Relaxed structures: Cr4CoGaS8

In Cr4CoGaS8, every Cr atom was replaced by Mo or W. Each began in the structure of Cr4CoGaS8, and the atoms and the lattice relaxed within its symmetry.

W4CoGaS8 (F-43m), held on the lattice of Cr4CoGaS8, relaxed in PBEsol (VASP):
{"group": "F-43m", "cell": {"a": 9.708}, "sites": [["Co", "4a", 0, 0, 0], ["Ga", "4c", 0.25, 0.25, 0.25], ["S", "16e", 0.1136, 0.1136, 0.3864], ["S", "16e", 0.1189, 0.1189, 0.8811], ["W", "16e", 0.1458, 0.1458, 0.6458]]}
